Relaxed structures from a DFT study of an interstitial N2 molecule in amorphous In-Ga-Zn oxide (In:Ga:Zn = 1:1:2)

They can include metastable forms and reference structures, such as a clean host or a free molecule. Learned potentials proposed many of the starting structures, and made any amorphous part.

A periodic cell (Ga18In18N2O90Zn36), relaxed in r2SCAN:
164
Lattice="12.7859 0 0 0 12.7859 0 0 0 12.7859" pbc="T T T"
O 12.306 4.535 0.04
O 5.946 6.295 0.015
O 11.033 7.544 0.028
Ga 12.67 8.426 0.17
In 4.868 10.247 0.206
Zn 11.089 11.447 0.295
O 12.681 10.264 0.427
O 2.906 5.733 0.461
In 11.55 2.243 0.611
N 2.777 3.026 0.562
Zn 8.531 3.113 0.625
O 4.896 12.317 0.565
O 6.872 9.643 0.683
O 9.672 10.195 0.739
N 3.769 2.639 0.821
Zn 7.236 7.635 0.768
In 10.471 5.543 0.908
O 6.7 2.611 0.989
O 7.958 12.568 1.008
In 0.994 5.523 1.222
O 1.508 12.694 1.194
O 11.18 0.278 1.357
Ga 1.289 10.893 1.425
Zn 6.335 0.685 1.541
O 0.759 7.614 1.537
O 3.055 10.314 1.475
Ga 8.111 10.824 1.482
O 10.144 3.47 1.615
O 8.926 6.975 1.636
In 4.48 6.465 1.675
Zn 10.053 8.552 1.651
O 0.256 2.489 2.073
O 11.872 5.609 2.454
Zn 4.11 11.902 2.462
O 4.727 4.627 2.629
O 6.263 7.301 2.559
Zn 6.298 3.534 2.886
In 1.446 1.03 3.004
Ga 10.939 0.347 3.132
O 1.648 4.712 3.07
Zn 7.938 6.238 3.169
O 3.24 7.335 3.234
Zn 12.395 7.295 3.183
O 0.941 10.317 3.156
O 5.568 0.226 3.278
O 3.164 2.166 3.335
Zn 12.517 3.878 3.272
O 7.957 4.367 3.33
O 11.103 8.691 3.26
O 7.993 10.238 3.251
In 2.971 9.36 3.424
O 4.976 10.179 3.43
Zn 9.634 3.484 3.524
Ga 3.315 3.948 3.538
O 9.537 1.425 3.639
Ga 12.092 10.069 3.935
O 10.745 11.421 3.903
O 2.832 12.443 3.927
O 12.442 0.791 4.143
In 6.375 8.708 4.056
Zn 2.103 6.227 4.33
Ga 4.331 1.169 4.515
O 5.577 2.677 4.579
O 11.166 3.896 4.635
Ga 9.094 10.807 4.574
Zn 6.044 11.555 4.676
O 8.07 7.367 4.804
O 0.331 6.686 4.949
O 3.157 4.753 5.246
Ga 8.876 1.136 5.293
O 2.896 9.655 5.502
O 8.222 12.239 5.478
Zn 11.578 5.503 5.564
O 12.547 9.637 5.67
O 6.767 9.96 5.701
Zn 2.995 11.585 5.71
O 5.146 7.474 5.827
O 4.85 12.501 5.847
Ga 12.17 1.103 5.904
O 8.083 2.635 5.971
O 3.359 1.765 6.051
Zn 9.374 8.079 6.112
O 9.685 10.006 6.137
Ga 6.309 3.142 6.165
Zn 7.049 6.524 6.194
Zn 4.503 5.668 6.301
O 10.382 1.37 6.46
Ga 3.785 8.52 6.617
O 6.32 4.896 6.723
O 10.996 7.18 6.689
In 0.377 7.928 6.659
O 0.539 2.245 6.772
In 2.511 3.426 6.874
Zn 9.514 3.41 6.893
O 12.691 12.453 6.887
In 11.607 10.753 7.104
O 10.923 4.546 7.249
O 2.37 7.463 7.165
Zn 8.472 11.325 7.276
Ga 6.554 9.245 7.377
In 4.311 0.7 7.648
O 1.02 4.739 7.635
O 7.754 7.799 7.557
O 2.621 11.941 7.647
O 5.716 2.395 7.791
Zn 1.261 0.685 7.994
O 3.801 4.884 7.992
O 4.817 9.223 7.982
In 12.372 3.379 8.264
O 10.196 11.546 8.38
In 9.978 0.834 8.518
O 0.297 9.896 8.487
O 7.931 0.288 8.55
O 2.74 2.001 8.585
In 11.01 6.167 8.591
O 7.356 10.408 8.553
O 9.137 2.792 8.791
In 2.15 6.046 8.761
O 0.082 7.154 8.766
Ga 1.713 11.032 9.018
O 11.777 1.558 9.188
Zn 5.319 4.758 9.17
O 5.17 12.424 9.25
In 7.136 2.117 9.258
Zn 7.801 7.258 9.412
Zn 4.547 10.481 9.443
Ga 6.954 11.854 9.693
Ga 12.556 8.691 9.806
O 1.028 12.534 9.838
O 11.563 4.387 9.947
O 9.428 6.179 9.861
O 6.201 6.285 9.942
O 10.777 8.986 10.087
O 2.798 10.091 10.108
Zn 10.091 10.8 10.22
Ga 3.106 2.615 10.254
O 3.219 6.741 10.372
O 1.915 4.046 10.487
Ga 12.327 0.486 10.592
O 7.279 3.771 10.569
In 9.549 3.887 10.59
O 4.573 3.687 10.802
O 8.382 11.513 10.93
O 5.761 10.709 11.012
O 6.68 1.074 11.111
Zn 0.182 3.828 11.216
Zn 5.096 7.227 11.196
Zn 2.63 8.476 11.197
O 11.084 12.141 11.242
O 3.303 1.128 11.304
Zn 9.867 7.687 11.274
O 7.967 8.038 11.292
O 0.714 8.309 11.312
Zn 4.944 0.082 11.401
Zn 3.248 5.127 11.519
Zn 7.234 5.516 11.581
Zn 7.52 9.861 11.557
O 0.16 1.764 11.809
Zn 6.044 2.867 11.929
Zn 8.528 0.436 12.031
O 9.64 2.106 11.966
Zn 1.809 0.752 12.344
O 4.182 8.44 12.35
O 8.941 4.898 12.359

A periodic cell (Ga18In18N2O90Zn36), relaxed in HSE06:
164
Lattice="12.7859 0 0 0 12.7859 0 0 0 12.7859" pbc="T T T"
O 5.949 6.301 0.025
O 11.033 7.548 0.017
O 12.333 4.572 0.05
Ga 12.672 8.421 0.149
In 4.869 10.244 0.213
Zn 11.107 11.431 0.3
O 12.701 10.251 0.438
O 2.925 5.731 0.472
In 11.533 2.205 0.626
N 2.777 3.014 0.606
Zn 8.536 3.128 0.622
O 4.895 12.296 0.581
O 6.871 9.649 0.678
O 9.677 10.192 0.748
N 3.773 2.627 0.814
Zn 7.233 7.639 0.779
In 10.491 5.546 0.893
O 6.707 2.599 0.989
O 7.953 12.557 1.007
In 1.011 5.538 1.221
O 1.516 12.674 1.216
O 11.179 0.258 1.375
Ga 1.299 10.873 1.449
O 0.754 7.607 1.514
O 3.062 10.297 1.49
Ga 8.119 10.819 1.478
Zn 6.337 0.672 1.55
O 10.163 3.472 1.597
O 8.931 6.973 1.626
In 4.49 6.435 1.698
Zn 10.064 8.546 1.653
O 0.228 2.46 2.084
O 11.864 5.619 2.448
Zn 4.1 11.905 2.467
O 6.255 7.306 2.565
O 4.717 4.616 2.656
Zn 6.297 3.528 2.895
In 1.443 1.026 3.007
O 1.64 4.711 3.058
Ga 10.961 0.341 3.15
Zn 12.497 3.886 3.244
Zn 7.949 6.244 3.165
O 3.229 7.326 3.221
Zn 12.4 7.298 3.167
O 0.952 10.288 3.171
O 5.557 0.225 3.284
O 7.961 4.37 3.288
O 11.118 8.697 3.259
O 8.013 10.245 3.251
O 3.145 2.164 3.351
In 2.998 9.343 3.425
O 4.989 10.166 3.424
Zn 9.63 3.477 3.505
Ga 3.294 3.942 3.546
O 9.56 1.416 3.645
Ga 12.102 10.064 3.948
O 10.763 11.418 3.918
O 2.824 12.45 3.929
In 6.409 8.727 4.036
O 12.457 0.789 4.163
Zn 2.093 6.218 4.326
Ga 4.325 1.173 4.52
O 5.587 2.658 4.581
O 11.152 3.907 4.622
Ga 9.105 10.819 4.578
Zn 6.016 11.551 4.675
O 8.066 7.379 4.796
O 0.323 6.687 4.948
Ga 8.895 1.143 5.295
O 3.129 4.743 5.251
O 2.922 9.66 5.485
O 8.251 12.249 5.485
Zn 11.557 5.504 5.552
O 12.536 9.633 5.689
O 6.763 9.964 5.691
Zn 2.987 11.589 5.711
O 5.125 7.468 5.824
O 4.837 12.512 5.845
Ga 12.183 1.112 5.918
O 8.105 2.646 5.953
O 3.369 1.785 6.064
Zn 9.363 8.089 6.116
O 9.691 10.012 6.138
Ga 6.329 3.136 6.154
Zn 7.018 6.561 6.189
Zn 4.511 5.645 6.268
O 10.395 1.382 6.465
In 0.345 7.917 6.648
Ga 3.783 8.522 6.611
O 6.322 4.896 6.651
O 10.975 7.16 6.683
O 0.543 2.249 6.802
In 2.524 3.428 6.902
Zn 9.528 3.409 6.903
O 12.689 12.459 6.893
In 11.612 10.768 7.109
O 2.343 7.496 7.159
O 10.949 4.538 7.259
Zn 8.484 11.332 7.277
Ga 6.549 9.267 7.37
In 4.325 0.714 7.638
O 7.734 7.816 7.555
O 2.616 11.95 7.645
O 1.046 4.717 7.694
O 5.748 2.393 7.782
Zn 1.283 0.694 7.994
O 3.805 4.905 7.981
O 4.817 9.225 7.971
In 12.377 3.38 8.285
O 10.202 11.569 8.37
In 9.978 0.849 8.509
O 0.276 9.921 8.499
O 7.341 10.435 8.538
O 7.947 0.311 8.563
O 2.776 2 8.596
In 11.008 6.157 8.586
In 2.166 6.082 8.726
O 0.059 7.167 8.742
O 9.133 2.802 8.795
Ga 1.698 11.047 9.009
O 11.756 1.569 9.205
Zn 5.272 4.767 9.208
O 5.177 12.43 9.215
In 7.141 2.129 9.261
Zn 7.796 7.247 9.403
Zn 4.542 10.504 9.422
Ga 6.955 11.88 9.684
O 9.434 6.185 9.843
Ga 12.54 8.697 9.794
O 1.02 12.55 9.831
O 11.554 4.376 9.958
O 6.202 6.27 9.953
O 10.77 8.994 10.085
O 2.792 10.1 10.072
Zn 10.09 10.814 10.208
Ga 3.111 2.584 10.28
O 3.2 6.722 10.364
O 1.911 3.981 10.543
Ga 12.317 0.483 10.589
O 7.297 3.75 10.597
In 9.552 3.873 10.598
O 4.573 3.67 10.804
O 8.374 11.512 10.918
O 5.741 10.753 11.014
O 6.67 1.061 11.089
Zn 0.164 3.811 11.239
Zn 5.097 7.218 11.209
Zn 2.627 8.489 11.156
O 11.101 12.121 11.246
O 3.301 1.103 11.33
Zn 9.857 7.698 11.264
O 7.957 8.053 11.268
O 0.708 8.322 11.291
Zn 4.943 0.05 11.406
Zn 3.208 5.115 11.521
Zn 7.491 9.87 11.542
Zn 7.242 5.517 11.585
O 0.134 1.74 11.832
Zn 6.049 2.844 11.929
Zn 8.507 0.431 12.03
O 9.636 2.099 11.969
O 8.965 4.907 12.348
O 4.183 8.478 12.296
Zn 1.792 0.739 12.36
